Relaxed point defects in SrLaSc3RuSn2 (P4mm)

Each is one defect in a periodic cell, named by the atoms that it adds and removes. Nearby atoms may have rearranged, and its site needn't be the most stable one. Unless it was free, the lattice is the bulk crystal's, which may come from another functional.

One interstitial N atom (La8NRu8Sc24Sn16Sr8, net moment 5.6 μB), relaxed in r2SCAN with the lattice free:
65
Lattice="9.2259 0 0 0 9.2259 0 -13.8389 -13.8389 20.2085" pbc="T T T"
Sn 0.019 0.017 1.968
Sn 4.599 0.017 1.968
Sn 0.019 4.596 1.968
Sn 4.599 4.596 1.968
Sr 6.922 6.919 2.896
Sr 2.309 2.306 2.978
Sr 6.922 2.306 2.962
Sr 2.309 6.919 2.962
Sr -0.001 -0.003 5.587
Sr 4.618 -0.003 5.587
Sr -0.001 4.616 5.587
Sr 4.618 4.616 5.587
Sn -2.304 -2.306 6.506
Sn 2.309 -2.306 6.517
Sn -2.304 2.306 6.517
Sn 2.309 2.306 6.525
Sc -2.304 -4.61 8.572
Sc 2.309 -4.61 8.572
Sc -4.608 -2.306 8.572
Sc 0 -2.306 8.572
Sc -2.304 -0.002 8.572
Sc 2.309 -0.003 8.572
Sc -4.607 2.306 8.572
Sc -0.001 2.306 8.572
Ru -4.611 -4.613 10.105
Ru 0.003 -4.613 10.105
Ru -2.304 -2.306 10.098
Ru 2.309 -2.306 10.095
Ru -4.611 0 10.105
Ru 0.003 0 10.105
Ru -2.304 2.306 10.095
Ru 2.309 2.306 10.088
Sc -4.614 -6.919 11.622
Sc 0.006 -6.919 11.622
Sc -6.917 -4.617 11.622
Sc -2.304 -4.615 11.62
Sc -4.613 -2.306 11.62
Sc 0.004 -2.306 11.62
Sc -6.917 0.004 11.622
Sc -2.304 0.002 11.62
Sn -6.917 -6.919 13.841
Sn -2.304 -6.919 13.818
Sn -6.917 -2.306 13.818
Sn -2.304 -2.306 13.814
La -9.224 -9.226 14.624
La -4.61 -9.226 14.624
La -9.224 -4.613 14.624
La -4.61 -4.613 14.624
La -11.53 -11.532 17.262
La -6.917 -11.532 17.26
La -11.53 -6.919 17.26
La -6.917 -6.919 17.346
Sn -9.239 -9.242 18.102
Sn -4.595 -9.242 18.102
Sn -9.239 -4.597 18.102
Sn -4.595 -4.597 18.102
N -6.917 -6.919 20.124
Sc -9.188 -11.532 20.185
Sc -4.646 -11.532 20.185
Sc -11.53 -9.19 20.185
Sc -6.917 -9.091 20.197
Sc -9.088 -6.919 20.197
Sc -4.746 -6.919 20.197
Sc -6.917 -4.748 20.197
Sc -11.53 -4.649 20.185
